Relaxed point defects in ThSnI6 (P-31c)

Each is one defect in a periodic cell, named by the atoms that it adds and removes. Nearby atoms may have rearranged, and its site needn't be the most stable one. Unless it was free, the lattice is the bulk crystal's, which may come from another functional.

One interstitial H atom (HI36Sn6Th6, charge +1), loosely relaxed in r2SCAN+rVV10:
49
Lattice="11.6235 6.7108 0 0 13.4217 0 0 0 13.7922" pbc="T T T"
H 0.123 2.338 0.303
I 1.317 2.397 1.531
I 5.201 4.501 1.629
I 1.204 6.698 1.737
I 8.98 6.659 1.653
I 5.122 8.997 1.701
I 1.327 11.141 1.681
I 9.133 11.159 1.683
I 5.097 13.37 1.663
I 8.996 15.738 1.671
Th 7.698 4.486 3.405
Sn 7.666 13.465 3.417
Sn 3.886 6.734 3.451
Th 3.855 11.182 3.461
Sn 11.553 19.996 3.467
Th 11.512 11.338 3.575
I 2.539 4.277 5.038
I 6.498 6.665 5.21
I 10.36 9.012 5.199
I 6.375 11.235 5.217
I 2.571 13.397 5.175
I 6.474 15.723 5.198
I 10.255 17.92 5.203
I 2.634 9.011 5.252
I 10.291 13.467 5.309
I 5.142 4.453 8.535
I 1.382 2.235 8.584
I 1.295 6.78 8.567
I 9.054 6.801 8.638
I 5.327 9.01 8.609
I 1.283 11.148 8.572
I 5.158 13.487 8.583
I 9.122 15.692 8.606
I 9.094 11.141 8.662
Th 3.92 2.275 10.323
Sn 3.918 6.761 10.325
Sn 0.092 13.387 10.349
Th 0.033 8.949 10.357
Th 7.795 8.98 10.406
Sn 7.772 13.46 10.375
I 2.624 4.472 12.065
I 6.524 6.791 12.134
I 2.558 8.981 12.114
I 2.69 13.503 12.128
I 10.393 13.503 12.14
I 6.426 15.731 12.108
I 10.401 17.846 12.119
I 10.383 9.005 12.199
I 6.546 11.153 12.172

One interstitial H atom (HI36Sn6Th6, charge -1), loosely relaxed in r2SCAN+rVV10:
49
Lattice="11.6235 6.7108 0 0 13.4217 0 0 0 13.7922" pbc="T T T"
I 1.339 2.465 1.584
I 9.085 6.646 1.609
I 5.178 13.464 1.633
I 8.928 15.71 1.649
I 5.27 4.549 1.676
I 1.274 6.592 1.666
I 5.077 9.134 1.657
I 9.085 11.193 1.705
I 1.104 10.587 1.751
H 2.375 12.985 2.673
Sn 0.544 13.31 3.196
Th 3.656 11.366 3.347
Th 7.83 4.567 3.419
Sn 3.898 6.832 3.431
Th 11.607 11.179 3.49
Sn 7.696 13.44 3.465
I 6.244 11.264 5.144
I 2.541 4.549 5.209
I 6.54 6.765 5.171
I 10.485 8.945 5.171
I 2.672 9.044 5.249
I 10.362 13.403 5.214
I 6.5 15.798 5.191
I 10.28 17.936 5.205
I 2.562 13.24 5.58
I 8.973 11.136 8.545
I 1.334 2.267 8.64
I 5.127 4.408 8.571
I 1.234 6.75 8.579
I 9.013 6.772 8.567
I 5.234 8.967 8.569
I 1.235 11.091 8.638
I 5.136 13.484 8.594
I 9.105 15.648 8.58
Sn 3.877 6.723 10.32
Th 7.75 8.953 10.332
Sn 7.745 13.425 10.349
Th 3.876 2.24 10.362
Sn 11.604 6.7 10.363
Th 11.606 15.624 10.37
I 2.643 4.445 12.108
I 6.479 6.789 12.105
I 2.517 8.931 12.108
I 10.259 8.97 12.108
I 6.48 11.125 12.101
I 2.604 13.481 12.139
I 10.355 13.45 12.138
I 6.402 15.686 12.109
I 10.334 17.821 12.1

One interstitial H atom (HI36Sn6Th6, atomic moments summing to 0.7 μB), loosely relaxed in r2SCAN+rVV10:
49
Lattice="11.6235 6.7108 0 0 13.4217 0 0 0 13.7922" pbc="T T T"
I 1.286 2.46 1.571
I 9.068 6.601 1.599
I 5.287 4.527 1.702
I 1.27 6.579 1.666
I 5.119 9.142 1.697
I 1.101 10.514 1.745
I 8.99 11.307 1.74
I 5.267 13.51 1.722
I 8.929 15.585 1.713
H 2.431 13.027 2.553
Sn 0.577 13.294 3.152
Th 3.639 11.345 3.329
Th 7.836 4.57 3.442
Sn 3.895 6.822 3.438
Th 11.591 11.171 3.492
Sn 7.682 13.452 3.482
I 10.414 8.963 5.146
I 6.331 11.362 5.124
I 2.493 4.564 5.221
I 6.52 6.707 5.212
I 2.716 9.087 5.248
I 10.232 13.419 5.192
I 6.531 15.685 5.192
I 10.298 17.895 5.188
I 2.617 13.295 5.521
I 1.216 6.751 8.545
I 5.252 8.995 8.537
I 8.965 11.141 8.535
I 5.145 4.365 8.551
I 9.021 6.773 8.596
I 1.239 11.137 8.633
I 5.118 13.461 8.614
I 9.102 15.656 8.588
I 1.327 2.25 8.656
Sn 3.888 6.72 10.267
Th 7.748 8.97 10.339
Sn 7.745 13.424 10.345
Sn 11.599 6.701 10.401
Th 11.619 15.629 10.355
Th 3.877 15.657 10.376
I 2.665 4.482 12.095
I 6.444 6.81 12.098
I 2.542 8.89 12.092
I 10.25 9.005 12.124
I 6.466 11.144 12.103
I 10.366 13.446 12.118
I 6.407 15.679 12.118
I 10.323 17.798 12.116
I 2.609 13.505 12.193
